Relaxed structures from a DFT study of CH3N(CH3)CH2C(CH3)O adsorbed on Ni(111)

They can include metastable forms and reference structures, such as a clean host or a free molecule. Learned potentials proposed many of the starting structures, and made any amorphous part.

A slab (C5H11NNi64O, net moment 39.2 μB), relaxed in rev-vdW-DF2 with the first 32 atoms held:
82
Lattice="9.8909 0 0 -4.9455 8.5658 0 0 0 22.5" pbc="T T F"
Ni 0 0 6
Ni 2.473 0 6
Ni 4.946 0 6
Ni 7.418 0 6
Ni -1.236 2.141 6
Ni 1.236 2.141 6
Ni 3.709 2.141 6
Ni 6.182 2.141 6
Ni -2.473 4.283 6
Ni 0 4.283 6
Ni 2.473 4.283 6
Ni 4.946 4.283 6
Ni -3.709 6.424 6
Ni -1.236 6.424 6
Ni 1.236 6.424 6
Ni 3.709 6.424 6
Ni 0 1.428 8.019
Ni 2.473 1.428 8.019
Ni 4.946 1.428 8.019
Ni 7.418 1.428 8.019
Ni -1.236 3.569 8.019
Ni 1.236 3.569 8.019
Ni 3.709 3.569 8.019
Ni 6.182 3.569 8.019
Ni -2.473 5.71 8.019
Ni 0 5.71 8.019
Ni 2.473 5.71 8.019
Ni 4.946 5.71 8.019
Ni -3.709 7.852 8.019
Ni -1.236 7.852 8.019
Ni 1.236 7.852 8.019
Ni 3.709 7.852 8.019
Ni 1.242 0.712 10.019
Ni 3.708 0.707 10.016
Ni 6.186 0.706 10.019
Ni 8.665 0.713 10.02
Ni 4.947 2.851 10.018
Ni 7.424 2.851 10.018
Ni -1.225 4.995 10.036
Ni 6.181 4.998 10.017
Ni 0.008 7.123 10.038
Ni 2.472 7.133 10.025
Ni 4.952 7.133 10.02
Ni 0.004 2.881 10.054
Ni 2.473 2.873 10.052
Ni 1.25 4.996 10.078
Ni 3.691 4.986 10.057
Ni -2.446 7.119 10.062
Ni 4.938 0.02 11.994
Ni 7.435 0.011 12.013
Ni 1.23 2.112 11.998
Ni 3.718 2.122 11.999
Ni 6.182 2.13 12.018
Ni 8.643 2.124 12.015
Ni 7.37 4.249 11.998
Ni 4.952 4.274 12.002
Ni 3.724 6.439 12.006
Ni 6.163 6.42 12.023
Ni -4.943 8.561 12.026
Ni -2.478 8.559 12.018
Ni -0.023 4.269 12.095
Ni -1.27 6.402 12.112
Ni 1.292 6.484 12.104
Ni 2.485 4.253 12.223
O -0.31 5.493 13.651
C 0.794 6.263 13.984
H -0.361 8.106 14.189
N 2.367 4.236 14.313
H 1.787 2.201 14.477
H 0.43 3.372 14.535
H 4.426 4.732 14.512
H 4.051 2.987 14.623
C 0.413 7.533 14.733
C 1.901 5.566 14.778
H 2.764 6.249 14.768
C 1.462 3.185 14.851
C 3.709 3.994 14.902
H 1.286 8.184 14.887
H -0.016 7.263 15.718
H 1.569 5.462 15.837
H 1.512 3.188 15.958
H 3.657 4.072 16.006

A slab (C5H11NNi64O, net moment 39.3 μB), relaxed in rev-vdW-DF2 with the first 32 atoms held:
82
Lattice="9.8909 0 0 -4.9455 8.5658 0 0 0 22.5" pbc="T T F"
Ni 0 0 6
Ni 2.473 0 6
Ni 4.946 0 6
Ni 7.418 0 6
Ni -1.236 2.141 6
Ni 1.236 2.141 6
Ni 3.709 2.141 6
Ni 6.182 2.141 6
Ni -2.473 4.283 6
Ni 0 4.283 6
Ni 2.473 4.283 6
Ni 4.946 4.283 6
Ni -3.709 6.424 6
Ni -1.236 6.424 6
Ni 1.236 6.424 6
Ni 3.709 6.424 6
Ni 0 1.428 8.019
Ni 2.473 1.428 8.019
Ni 4.946 1.428 8.019
Ni 7.418 1.428 8.019
Ni -1.236 3.569 8.019
Ni 1.236 3.569 8.019
Ni 3.709 3.569 8.019
Ni 6.182 3.569 8.019
Ni -2.473 5.71 8.019
Ni 0 5.71 8.019
Ni 2.473 5.71 8.019
Ni 4.946 5.71 8.019
Ni -3.709 7.852 8.019
Ni -1.236 7.852 8.019
Ni 1.236 7.852 8.019
Ni 3.709 7.852 8.019
Ni 1.239 0.715 10.028
Ni 3.712 0.719 10.019
Ni 6.187 0.715 10.012
Ni 8.676 0.706 10.036
Ni 0 2.844 10.045
Ni 4.945 2.859 10.022
Ni -1.237 4.992 10.022
Ni 1.241 4.992 10.017
Ni 6.185 4.986 10.018
Ni -2.474 7.137 10.015
Ni 0.004 7.141 10.021
Ni 2.492 7.129 10.042
Ni 2.454 2.845 10.062
Ni 7.444 2.835 10.066
Ni 3.711 5.016 10.066
Ni 4.937 7.126 10.056
Ni 4.948 0.007 12.019
Ni 7.381 0.016 11.966
Ni 3.715 2.149 12.024
Ni 6.166 2.148 12.026
Ni -2.473 4.287 12.024
Ni -0.005 4.329 12.003
Ni 2.473 4.294 12.018
Ni 4.949 4.277 12.016
Ni -3.682 6.396 11.998
Ni -1.232 6.427 12.021
Ni 1.22 6.431 11.998
Ni -2.425 8.558 11.993
Ni 8.635 2.14 12.121
Ni 1.241 2.174 12.118
Ni -4.866 8.495 12.069
Ni 3.693 6.452 12.243
O -0.073 1.677 13.63
C 0.135 0.345 13.978
H 7.899 0.225 14.243
H 2.24 0.753 14.309
N 3.635 6.799 14.322
H 5.64 6.101 14.487
H 1.526 7.029 14.459
C 3.849 8.254 14.61
H 2.127 5.365 14.718
C 1.408 0.22 14.8
H 4.385 4.901 14.844
C 2.326 6.427 14.916
C 4.666 5.955 14.97
H -3.23 7.748 14.964
H 3.888 8.379 15.718
H 1.24 0.696 15.786
H 4.736 6.196 16.05
H 2.339 6.604 16.009

A slab (C5H11NNi64O, net moment 39.2 μB), relaxed in rev-vdW-DF2 with the first 32 atoms held:
82
Lattice="9.8909 0 0 -4.9455 8.5658 0 0 0 22.5" pbc="T T F"
Ni 0 0 6
Ni 2.473 0 6
Ni 4.946 0 6
Ni 7.418 0 6
Ni -1.236 2.141 6
Ni 1.236 2.141 6
Ni 3.709 2.141 6
Ni 6.182 2.141 6
Ni -2.473 4.283 6
Ni 0 4.283 6
Ni 2.473 4.283 6
Ni 4.946 4.283 6
Ni -3.709 6.424 6
Ni -1.236 6.424 6
Ni 1.236 6.424 6
Ni 3.709 6.424 6
Ni 0 1.428 8.019
Ni 2.473 1.428 8.019
Ni 4.946 1.428 8.019
Ni 7.418 1.428 8.019
Ni -1.236 3.569 8.019
Ni 1.236 3.569 8.019
Ni 3.709 3.569 8.019
Ni 6.182 3.569 8.019
Ni -2.473 5.71 8.019
Ni 0 5.71 8.019
Ni 2.473 5.71 8.019
Ni 4.946 5.71 8.019
Ni -3.709 7.852 8.019
Ni -1.236 7.852 8.019
Ni 1.236 7.852 8.019
Ni 3.709 7.852 8.019
Ni 1.244 0.717 10.023
Ni 6.19 0.703 10.046
Ni 0.004 2.845 10.017
Ni 4.949 2.85 10.018
Ni 7.427 2.851 10.022
Ni -1.226 4.995 10.015
Ni 3.698 4.986 10.042
Ni 6.187 4.999 10.021
Ni -2.468 7.144 10.017
Ni 0.006 7.14 10.026
Ni 2.459 7.13 10.036
Ni 4.948 7.138 10.014
Ni 3.736 0.704 10.063
Ni 8.637 0.692 10.066
Ni 2.479 2.873 10.066
Ni 1.253 4.984 10.056
Ni 0.024 0.005 12.028
Ni 2.474 0.009 12.024
Ni -1.23 2.145 12.023
Ni 1.239 2.137 12.015
Ni 3.717 2.152 12.02
Ni 6.193 2.188 12.004
Ni -2.467 4.286 12.022
Ni -0.02 4.256 12
Ni 4.971 4.29 11.998
Ni -3.704 6.431 12.019
Ni -1.276 6.419 11.99
Ni 3.753 6.436 11.966
Ni 4.951 0.033 12.116
Ni 1.169 6.356 12.068
Ni 2.503 8.563 12.126
Ni 2.494 4.308 12.243
O 1.315 8.094 13.63
C 1.102 6.763 13.977
N 2.541 4.646 14.32
H 3.227 6.637 14.257
H -1.006 7.172 14.297
H 0.532 3.954 14.479
H 4.649 4.875 14.47
C 2.328 6.101 14.615
H 4.046 3.209 14.716
H 1.783 2.748 14.829
C -0.176 6.641 14.792
C 3.847 4.27 14.919
C 1.506 3.802 14.963
H -0.485 5.603 14.959
H 2.28 6.22 15.723
H -0.012 7.12 15.778
H 1.435 4.036 16.043
H 3.828 4.44 16.014

A slab (C5H11NNi64O, net moment 39 μB), relaxed in rev-vdW-DF2 with the first 32 atoms held:
82
Lattice="9.8909 0 0 -4.9455 8.5658 0 0 0 22.5" pbc="T T F"
Ni 0 0 6
Ni 2.473 0 6
Ni 4.946 0 6
Ni 7.418 0 6
Ni -1.236 2.141 6
Ni 1.236 2.141 6
Ni 3.709 2.141 6
Ni 6.182 2.141 6
Ni -2.473 4.283 6
Ni 0 4.283 6
Ni 2.473 4.283 6
Ni 4.946 4.283 6
Ni -3.709 6.424 6
Ni -1.236 6.424 6
Ni 1.236 6.424 6
Ni 3.709 6.424 6
Ni 0 1.428 8.019
Ni 2.473 1.428 8.019
Ni 4.946 1.428 8.019
Ni 7.418 1.428 8.019
Ni -1.236 3.569 8.019
Ni 1.236 3.569 8.019
Ni 3.709 3.569 8.019
Ni 6.182 3.569 8.019
Ni -2.473 5.71 8.019
Ni 0 5.71 8.019
Ni 2.473 5.71 8.019
Ni 4.946 5.71 8.019
Ni -3.709 7.852 8.019
Ni -1.236 7.852 8.019
Ni 1.236 7.852 8.019
Ni 3.709 7.852 8.019
Ni 3.698 0.701 10.043
Ni 6.188 0.708 10.013
Ni 8.664 0.712 10.022
Ni 7.43 2.85 10.018
Ni 2.475 2.853 10.018
Ni 4.955 2.85 10.021
Ni -1.228 4.993 10.028
Ni 1.236 5.002 10.045
Ni 3.715 4.998 10.022
Ni 6.19 4.998 10.015
Ni -0.01 7.123 10.036
Ni 4.942 7.14 10.016
Ni 1.26 0.702 10.067
Ni 0.01 2.875 10.063
Ni 2.45 7.124 10.067
Ni -2.47 7.151 10.056
Ni 4.983 0.024 11.968
Ni 7.438 0.01 12.028
Ni 9.889 -0.001 12.015
Ni -1.224 2.132 12.025
Ni 1.254 2.135 12.02
Ni 6.196 2.135 12.02
Ni 3.732 2.152 11.997
Ni 7.397 4.246 11.991
Ni 2.525 4.262 12.004
Ni 4.956 4.278 12.024
Ni 3.721 6.421 12.024
Ni 6.152 6.417 11.997
Ni 0.038 4.262 12.115
Ni -1.326 6.393 12.072
Ni 1.254 6.442 12.124
Ni -2.436 8.565 12.245
O 0.252 5.651 13.63
C -1.006 6.13 13.98
H -1.692 4.098 14.305
H -0.051 8.033 14.255
N -2.119 8.435 14.321
H 4.077 1.582 14.472
H -3.72 7.039 14.481
C -0.965 7.523 14.615
H 2.333 1.89 14.72
H 0.803 0.159 14.832
C -1.749 5.085 14.795
C 3.152 1.188 14.922
H -2.806 5.327 14.95
C -3.367 7.958 14.964
H -0.883 7.425 15.723
H -1.262 4.996 15.786
H 3.291 1.084 16.016
H -3.198 7.78 16.045
